Crystal record: Ta3Te2Se (P-6m2)

Ta3Te2Se was built from V3Te2Se (P-6m2; itself a randomly generated crystal) by replacing V by Ta.

The geometry is from PBEsol (VASP, 500 eV cutoff) under symmetry constraints. Single-point runs followed with r2SCAN (VASP).

Computing times, on virtual CPUs of a shared server
Method | k-points | One run
PBEsol (VASP) | 12×12×4 | 1.9 min on 1 CPU
r2SCAN (VASP) | 12×12×4 | 3.9 min on 2 CPUs
One run is the wall time to compute the 6-atom cell from scratch, at fixed geometry with those k-points, plus any analysis of its bands, orbitals and charges, which differs between methods.

The cell's proportions changed by 25% as it relaxed. The density of states is a broadened average over interpolated bands, and can be 20% or more from the value at the Fermi level itself.

The crystal is hexagonal (P-6m2). Its primitive cell in POSCAR format:
Ta3Te2Se
1.0
3.292 0 0
-1.646 2.851 0
0 0 12.2153
Ta Se Te
3 1 2
Direct
0.3333 0.6667 0.1481
0 0 0.5
0.3333 0.6667 0.8519
0 0 0
0.6667 0.3333 0.3249
0.6667 0.3333 0.6751

Property | PBEsol | r2SCAN
Formation energy (eV/atom) | 0.002 | n/a
Volume per atom (Å³) | 19.11 | n/a
Density of states at E_F (states/eV per atom) | 0.79 | 0.72

It has no band gap in PBEsol, and the states at the Fermi level are mainly Ta d. The machine-learned potential SevenNet-l3i5 has no result, as it relaxes the parent to another structure.